Relaxed crystal structures

LiIO2Cl2 (Cmcm), relaxed in r2SCAN:
{"group": "Cmcm", "cell": {"a": 8.494, "b": 6.951, "c": 7.581}, "sites": [["Li", "4a", 0, 0, 0], ["I", "4c", 0, 0.4413, 0.25], ["Cl", "8g", 0.1981, 0.9367, 0.25], ["O", "8f", 0, 0.2887, 0.06]]}

CuMg2O2Cl (R-3m), relaxed in r2SCAN:
{"group": "R-3m", "cell": {"a": 3.295, "c": 26.32}, "sites": [["Mg", "6c", 0, 0, 0.2419], ["Cu", "3a", 0, 0, 0], ["O", "6c", 0, 0, 0.0697], ["Cl", "3b", 0, 0, 0.5]]}

CaCuOCl (Cmcm), relaxed in r2SCAN:
{"group": "Cmcm", "cell": {"a": 3.77, "b": 15.583, "c": 5.389}, "sites": [["Cu", "4a", 0, 0, 0], ["O", "4c", 0, 0.0787, 0.25], ["Ca", "4c", 0, 0.656, 0.25], ["Cl", "4c", 0, 0.2971, 0.25]]}

YCu2O2Cl (Cmmm), relaxed in r2SCAN:
{"group": "Cmmm", "cell": {"a": 5.379, "b": 10.694, "c": 3.532}, "sites": [["Y", "2d", 0, 0, 0.5], ["Cl", "2c", 0.5, 0, 0.5], ["O", "4i", 0, 0.1323, 0], ["Cu", "4e", 0.25, 0.25, 0]]}

Ba2HgO2Cl2 (Cmce), relaxed in r2SCAN:
{"group": "Cmce", "cell": {"a": 16.534, "b": 6.256, "c": 6.478}, "sites": [["Hg", "4a", 0, 0, 0], ["O", "8f", 0, 0.2756, 0.1646], ["Ba", "8d", 0.3847, 0, 0], ["Cl", "8d", 0.1865, 0, 0]]}

Ba2Zn3O4Cl2 (I4/mmm), relaxed in r2SCAN:
{"group": "I4/mmm", "cell": {"a": 5.693, "c": 13.164}, "sites": [["Ba", "4e", 0, 0, 0.3598], ["Zn", "4c", 0, 0.5, 0], ["Zn", "2a", 0, 0, 0], ["O", "8h", 0.2485, 0.2485, 0], ["Cl", "4d", 0, 0.5, 0.25]]}

Sr3Zn2O4Cl2 (I4/mmm), relaxed in r2SCAN:
{"group": "I4/mmm", "cell": {"a": 4.052, "c": 22.116}, "sites": [["Sr", "2b", 0, 0, 0.5], ["Sr", "4e", 0, 0, 0.3502], ["Zn", "4e", 0, 0, 0.0795], ["O", "8g", 0, 0.5, 0.0774], ["Cl", "4e", 0, 0, 0.2019]]}
